Relaxed structures from a DFT study of an adlayer of SiCl on Mo(111)

They can include metastable forms and reference structures, such as a clean host or a free molecule. Learned potentials proposed many of the starting structures, and made any amorphous part.

A slab (Cl14Mo84Si14), relaxed in rev-vdW-DF2 with the first 42 atoms held:
112
Lattice="11.7814 0 0 -5.8907 10.203 0 0 0 27.5" pbc="T T F"
Mo 9.257 0.486 6
Mo 1.683 1.943 6
Mo 5.891 3.401 6
Mo -1.683 4.859 6
Mo 2.525 6.316 6
Mo 6.732 7.774 6
Mo -0.841 9.231 6
Mo 6.732 0.972 6.909
Mo -0.841 2.429 6.909
Mo 3.366 3.887 6.909
Mo 7.574 5.344 6.909
Mo 0 6.802 6.909
Mo 4.208 8.26 6.909
Mo -3.366 9.717 6.909
Mo 0 0 7.818
Mo 4.208 1.458 7.818
Mo 8.415 2.915 7.818
Mo 0.842 4.373 7.818
Mo 5.049 5.83 7.818
Mo -2.525 7.288 7.818
Mo 1.683 8.745 7.818
Mo 9.257 0.486 8.727
Mo 1.683 1.943 8.727
Mo 5.891 3.401 8.727
Mo -1.683 4.859 8.727
Mo 2.525 6.316 8.727
Mo 6.732 7.774 8.727
Mo -0.841 9.231 8.727
Mo 6.732 0.972 9.636
Mo -0.841 2.429 9.636
Mo 3.366 3.887 9.636
Mo 7.574 5.344 9.636
Mo 0 6.802 9.636
Mo 4.208 8.26 9.636
Mo -3.366 9.717 9.636
Mo 0 0 10.545
Mo 4.208 1.458 10.545
Mo 8.415 2.915 10.545
Mo 0.842 4.373 10.545
Mo 5.049 5.83 10.545
Mo -2.525 7.288 10.545
Mo 1.683 8.745 10.545
Mo 9.273 0.492 11.46
Mo 1.69 1.937 11.498
Mo 5.883 3.396 11.467
Mo -1.672 4.864 11.467
Mo 2.535 6.31 11.468
Mo 6.729 7.781 11.461
Mo -0.855 9.235 11.465
Mo 6.724 0.957 12.378
Mo -0.841 2.438 12.371
Mo 3.361 3.876 12.381
Mo 7.577 5.348 12.359
Mo 0.009 6.804 12.375
Mo 4.213 8.258 12.382
Mo -3.375 9.719 12.379
Mo 1.686 8.75 13.229
Mo 0.008 0.014 13.319
Mo 4.195 1.437 13.324
Mo 8.419 2.921 13.264
Mo 0.873 4.355 13.296
Mo 5.048 5.826 13.298
Mo -2.535 7.284 13.284
Mo 9.276 0.48 14.095
Mo 5.881 3.395 14.083
Mo -1.661 4.88 14.125
Mo 2.54 6.293 14.127
Mo 6.734 7.785 14.135
Mo 1.642 1.947 14.239
Mo -0.85 9.235 14.165
Mo 0.007 6.792 15.032
Mo -0.877 2.487 15.127
Mo 7.561 5.299 15.104
Mo 4.195 8.264 15.15
Mo -3.4 9.676 15.104
Mo 6.771 1.027 15.151
Mo 3.447 3.855 15.167
Mo 8.423 2.928 15.861
Mo 1.699 8.735 15.87
Mo 4.144 1.441 15.986
Mo 5.161 5.887 15.974
Mo 0.917 4.38 16.101
Mo -2.617 7.247 16.083
Mo 11.556 0.174 16.26
Si 5.941 3.324 16.63
Si -1.482 5.01 16.632
Si 2.46 6.397 16.649
Si 6.481 8.153 16.645
Si 8.991 0.481 16.668
Si -0.765 9.003 16.679
Si 2.042 0.557 17.337
Si 0.272 2.326 17.462
Si 2.635 2.918 17.48
Si 7.308 6.26 17.544
Cl 5.145 0.496 18.107
Cl 9.064 3.929 18.113
Cl 3.976 5.558 18.123
Si 1.114 8.035 18.141
Si -1.354 7.052 18.23
Si 0.598 5.644 18.281
Cl 6.141 3.239 18.734
Si 4.877 9.974 18.778
Cl 8.898 0.926 19.082
Cl -3.48 9.778 19.129
Cl 4.107 8.12 19.28
Cl -0.228 2.823 19.423
Cl 3.074 2.9 19.521
Cl 6.978 6.19 19.58
Cl 1.026 8.827 20.049
Cl -1.84 7.174 20.231
Cl 1.236 5.477 20.254
Cl 11.567 0.073 20.699

A slab (Cl14Mo84Si14), relaxed in rev-vdW-DF2 with the first 42 atoms held:
112
Lattice="11.7814 0 0 -5.8907 10.203 0 0 0 27.5" pbc="T T F"
Mo 9.257 0.486 6
Mo 1.683 1.943 6
Mo 5.891 3.401 6
Mo -1.683 4.859 6
Mo 2.525 6.316 6
Mo 6.732 7.774 6
Mo -0.841 9.231 6
Mo 6.732 0.972 6.909
Mo -0.841 2.429 6.909
Mo 3.366 3.887 6.909
Mo 7.574 5.344 6.909
Mo 0 6.802 6.909
Mo 4.208 8.26 6.909
Mo -3.366 9.717 6.909
Mo 0 0 7.818
Mo 4.208 1.458 7.818
Mo 8.415 2.915 7.818
Mo 0.842 4.373 7.818
Mo 5.049 5.83 7.818
Mo -2.525 7.288 7.818
Mo 1.683 8.745 7.818
Mo 9.257 0.486 8.727
Mo 1.683 1.943 8.727
Mo 5.891 3.401 8.727
Mo -1.683 4.859 8.727
Mo 2.525 6.316 8.727
Mo 6.732 7.774 8.727
Mo -0.841 9.231 8.727
Mo 6.732 0.972 9.636
Mo -0.841 2.429 9.636
Mo 3.366 3.887 9.636
Mo 7.574 5.344 9.636
Mo 0 6.802 9.636
Mo 4.208 8.26 9.636
Mo -3.366 9.717 9.636
Mo 0 0 10.545
Mo 4.208 1.458 10.545
Mo 8.415 2.915 10.545
Mo 0.842 4.373 10.545
Mo 5.049 5.83 10.545
Mo -2.525 7.288 10.545
Mo 1.683 8.745 10.545
Mo 9.273 0.495 11.449
Mo 1.688 1.933 11.498
Mo 5.883 3.4 11.467
Mo -1.676 4.864 11.463
Mo 2.538 6.307 11.464
Mo 6.726 7.78 11.49
Mo -0.855 9.236 11.461
Mo 6.728 0.963 12.372
Mo -0.838 2.43 12.367
Mo 3.367 3.874 12.379
Mo 7.576 5.354 12.371
Mo 0.005 6.801 12.367
Mo 4.213 8.263 12.369
Mo -3.377 9.713 12.377
Mo 1.679 8.751 13.216
Mo 4.199 1.437 13.323
Mo 8.416 2.935 13.265
Mo 0.869 4.351 13.29
Mo 5.053 5.833 13.309
Mo -2.548 7.284 13.28
Mo -5.88 10.198 13.332
Mo 9.272 0.482 14.074
Mo 5.889 3.392 14.088
Mo -1.661 4.884 14.12
Mo 2.538 6.288 14.116
Mo -0.837 9.238 14.142
Mo 1.654 1.94 14.234
Mo 6.734 7.806 14.24
Mo 0.018 6.802 15.024
Mo 6.773 1.032 15.146
Mo -0.885 2.482 15.1
Mo 7.548 5.329 15.141
Mo 4.161 8.268 15.11
Mo -3.377 9.682 15.102
Mo 3.45 3.845 15.158
Mo 8.441 2.919 15.871
Mo 1.693 8.747 15.864
Mo 4.169 1.426 16.006
Mo 5.12 5.862 15.981
Mo -2.511 7.285 16.027
Mo 0.92 4.38 16.087
Mo 11.586 0.162 16.218
Si 9.018 0.491 16.611
Si 5.953 3.348 16.632
Si -1.486 5.023 16.631
Si 2.448 6.389 16.638
Si -0.735 9.052 16.672
Si 5.686 8.122 17.114
Si 2.045 0.509 17.337
Si 0.342 2.31 17.362
Si 2.667 2.899 17.469
Si 7.333 6.584 17.451
Cl 9.132 3.914 18.113
Si 1.14 7.994 18.118
Cl 5.117 0.458 18.188
Si 0.561 5.634 18.238
Cl 3.954 5.569 18.173
Si -1.362 7.1 18.204
Cl 6.165 3.239 18.724
Si 10.792 0.138 18.965
Cl 4.403 8.189 19.085
Cl -3.622 9.849 19.212
Cl 8.834 0.942 19.274
Cl -0.192 2.554 19.395
Cl 3.078 2.904 19.517
Cl 7.104 6.151 19.48
Cl 1.272 8.627 20.076
Cl 1.014 5.305 20.234
Cl -1.796 7.336 20.203
Cl 11.399 0.009 20.994

A slab (Cl14Mo84Si14), relaxed in rev-vdW-DF2 with the first 42 atoms held:
112
Lattice="11.7814 0 0 -5.8907 10.203 0 0 0 27.5" pbc="T T F"
Mo 9.257 0.486 6
Mo 1.683 1.943 6
Mo 5.891 3.401 6
Mo -1.683 4.859 6
Mo 2.525 6.316 6
Mo 6.732 7.774 6
Mo -0.841 9.231 6
Mo 6.732 0.972 6.909
Mo -0.841 2.429 6.909
Mo 3.366 3.887 6.909
Mo 7.574 5.344 6.909
Mo 0 6.802 6.909
Mo 4.208 8.26 6.909
Mo -3.366 9.717 6.909
Mo 0 0 7.818
Mo 4.208 1.458 7.818
Mo 8.415 2.915 7.818
Mo 0.842 4.373 7.818
Mo 5.049 5.83 7.818
Mo -2.525 7.288 7.818
Mo 1.683 8.745 7.818
Mo 9.257 0.486 8.727
Mo 1.683 1.943 8.727
Mo 5.891 3.401 8.727
Mo -1.683 4.859 8.727
Mo 2.525 6.316 8.727
Mo 6.732 7.774 8.727
Mo -0.841 9.231 8.727
Mo 6.732 0.972 9.636
Mo -0.841 2.429 9.636
Mo 3.366 3.887 9.636
Mo 7.574 5.344 9.636
Mo 0 6.802 9.636
Mo 4.208 8.26 9.636
Mo -3.366 9.717 9.636
Mo 0 0 10.545
Mo 4.208 1.458 10.545
Mo 8.415 2.915 10.545
Mo 0.842 4.373 10.545
Mo 5.049 5.83 10.545
Mo -2.525 7.288 10.545
Mo 1.683 8.745 10.545
Mo 9.266 0.495 11.453
Mo 1.688 1.944 11.484
Mo 5.887 3.407 11.465
Mo -1.68 4.865 11.473
Mo 2.526 6.307 11.471
Mo 6.733 7.772 11.487
Mo -0.847 9.227 11.46
Mo 6.731 0.965 12.369
Mo -0.847 2.431 12.376
Mo 3.362 3.887 12.373
Mo 7.578 5.344 12.37
Mo -0.001 6.791 12.379
Mo 4.208 8.255 12.366
Mo -3.362 9.731 12.362
Mo 1.679 8.746 13.23
Mo 0.009 -0.001 13.28
Mo 4.217 1.457 13.297
Mo 8.41 2.932 13.285
Mo 0.849 4.347 13.305
Mo 5.046 5.837 13.315
Mo -2.538 7.292 13.298
Mo 9.242 0.476 14.098
Mo 5.889 3.399 14.09
Mo 2.521 6.287 14.148
Mo -0.826 9.231 14.135
Mo 1.672 1.969 14.195
Mo -1.688 4.873 14.156
Mo 6.755 7.769 14.189
Mo 0.012 6.793 15.042
Mo -0.907 2.421 15.132
Mo 4.165 8.277 15.097
Mo -3.335 9.781 15.075
Mo 6.787 1.007 15.164
Mo 3.419 3.851 15.175
Mo 7.536 5.344 15.156
Mo 8.43 2.878 15.91
Mo 1.712 8.759 15.891
Mo 5.843 10.189 15.862
Mo 4.19 1.436 15.961
Mo 5.09 5.906 16.008
Mo 0.859 4.309 16.083
Mo -2.546 7.342 16.095
Si 5.916 3.403 16.596
Si -1.534 5.022 16.659
Si 2.374 6.337 16.673
Si -0.7 9.067 16.663
Si 9.169 0.464 16.797
Si 0.424 1.953 17.261
Si 5.383 8.163 17.291
Si 2.582 2.748 17.403
Si 7.204 6.574 17.428
Si -4.158 9.051 17.352
Cl 9.135 3.881 18.145
Si 1.101 7.98 18.116
Cl 4.829 0.391 18.193
Si 0.489 5.52 18.233
Cl 3.854 5.609 18.211
Si -1.307 7.11 18.238
Cl 5.992 3.269 18.658
Cl 4.69 8.336 19.226
Cl -3.942 9.643 19.322
Cl -0.329 2.068 19.395
Cl 2.942 2.794 19.466
Cl 7.171 6.12 19.455
Si 9.485 0.793 19.659
Cl 1.451 8.728 20.022
Cl 0.833 5.138 20.232
Cl -1.714 7.424 20.232
Cl 8.188 2.171 20.568
Cl 10.188 0.018 21.506
